Relaxed crystal structures

Ta2O3F3 (Pmmm), relaxed in r2SCAN:
{"group": "Pmmm", "cell": {"a": 3.816, "b": 4.062, "c": 7.959}, "sites": [["Ta", "2q", 0, 0, 0.2375], ["O", "1a", 0, 0, 0], ["F", "1c", 0, 0, 0.5], ["O", "2s", 0.5, 0, 0.2655], ["F", "2r", 0, 0.5, 0.2453]]}

Ta2O3F3 (Pm-3m), relaxed in r2SCAN:
{"group": "Pm-3m", "cell": {"a": 7.907}, "sites": [["Ta", "8g", 0.2381, 0.2381, 0.2381], ["O", "12i", 0, 0.2518, 0.2518], ["F", "12j", 0.5, 0.2582, 0.2582]]}

Ta2O3F3 (I213), relaxed in PBEsol:
{"group": "I2_13", "cell": {"a": 7.915}, "sites": [["Ta", "8a", 0.0125, 0.0125, 0.0125], ["O", "12b", 0.0019, 0, 0.25], ["F", "12b", 0.504, 0, 0.25]]}

Ta4O7F5 (C2/m), relaxed in r2SCAN:
{"group": "C2/m", "cell": {"a": 9.628, "b": 5.604, "c": 9.612, "beta": 108.71}, "sites": [["Ta", "4i", 0.1356, 0, 0.8921], ["Ta", "4i", 0.3514, 0, 0.6211], ["O", "2a", 0, 0, 0], ["O", "4i", 0.245, 0, 0.7485], ["O", "4e", 0.25, 0.25, 0], ["O", "4f", 0.25, 0.25, 0.5], ["F", "2d", 0, 0.5, 0.5], ["F", "8j", 0.9999, 0.253, 0.7475]]}

Ta3NbO6F6 (Pm), relaxed in r2SCAN:
{"group": "Pm", "cell": {"a": 5.602, "b": 5.617, "c": 7.938, "beta": 90.11}, "sites": [["Nb", "1a", 0.028, 0, 0.014], ["Ta", "1b", 0.5326, 0.5, 0.5175], ["Ta", "1a", 0.9782, 0, 0.4866], ["Ta", "1b", 0.4728, 0.5, 0.9903], ["O", "1a", 0.003, 0, 0.2551], ["O", "1b", 0.502, 0.5, 0.7513], ["O", "2c", 0.2533, 0.2525, 0.0029], ["O", "2c", 0.7545, 0.251, 0.5028], ["F", "1a", 0.0114, 0, 0.7461], ["F", "1b", 0.5015, 0.5, 0.2549], ["F", "2c", 0.7495, 0.2557, 0.0044], ["F", "2c", 0.2555, 0.251, 0.501]]}

Ta2O3F3 (C2/c), relaxed in r2SCAN:
{"group": "C2/c", "cell": {"a": 7.925, "b": 7.913, "c": 7.925, "beta": 90.08}, "sites": [["Ta", "8f", 0.0135, 0.2373, 0.0134], ["O", "4a", 0, 0, 0], ["O", "4c", 0.25, 0.25, 0], ["O", "4e", 0, 0.2491, 0.25], ["F", "4b", 0, 0.5, 0], ["F", "4d", 0.25, 0.25, 0.5], ["F", "4e", 0, 0.7453, 0.25]]}

TaNbO3F3 (Cc), relaxed in r2SCAN:
{"group": "Cc", "cell": {"a": 7.934, "b": 7.928, "c": 7.934, "beta": 90.04}, "sites": [["Ta", "4a", 0.0135, 0.2361, 0.0134], ["Nb", "4a", 0.9862, 0.7621, 0.9863], ["O", "4a", -0.0003, 0.0002, -0.0001], ["O", "4a", 0.249, 0.2493, -0.0001], ["O", "4a", -0.0004, 0.2491, 0.249], ["F", "4a", -0.0013, 0.4965, -0.0015], ["F", "4a", 0.2524, 0.2498, 0.4989], ["F", "4a", -0.0009, 0.7453, 0.2525]]}

TaWO3F3 (R3m), relaxed in r2SCAN:
{"group": "R3m", "cell": {"a": 5.596, "c": 13.559}, "sites": [["Ta", "3a", 0, 0, 0.2635], ["W", "3a", 0, 0, 0.7358], ["O", "9b", 0.5003, 0.4997, -0.0008], ["F", "9b", 0.5023, 0.4977, 0.4971]]}

Ta2O3F3 (Pmna), relaxed in r2SCAN:
{"group": "Pmna", "cell": {"a": 5.608, "b": 7.91, "c": 5.599}, "sites": [["Ta", "4h", 0, 0.2379, 0.0269], ["O", "2a", 0, 0, 0], ["F", "2d", 0, 0.5, 0], ["O", "4g", 0.25, 0.2497, 0.25], ["F", "4g", 0.25, 0.7446, 0.25]]}

Ta2O3F3 (Pmmn), relaxed in r2SCAN:
{"group": "Pmmn", "origin": 2, "cell": {"a": 5.596, "b": 7.927, "c": 5.606}, "sites": [["Ta", "4e", 0.25, 0.0134, 0.2243], ["O", "4c", 0, 0, 0], ["F", "4d", 0, 0, 0.5], ["O", "2a", 0.25, 0.25, 0.2496], ["F", "2b", 0.25, 0.75, 0.2617]]}

Ta2OF4 (Im-3m), relaxed in r2SCAN:
{"group": "Im-3m", "cell": {"a": 8.055}, "sites": [["Ta", "12e", 0.2563, 0, 0], ["F", "24h", 0, 0.2559, 0.2559], ["O", "6b", 0, 0.5, 0.5]]}
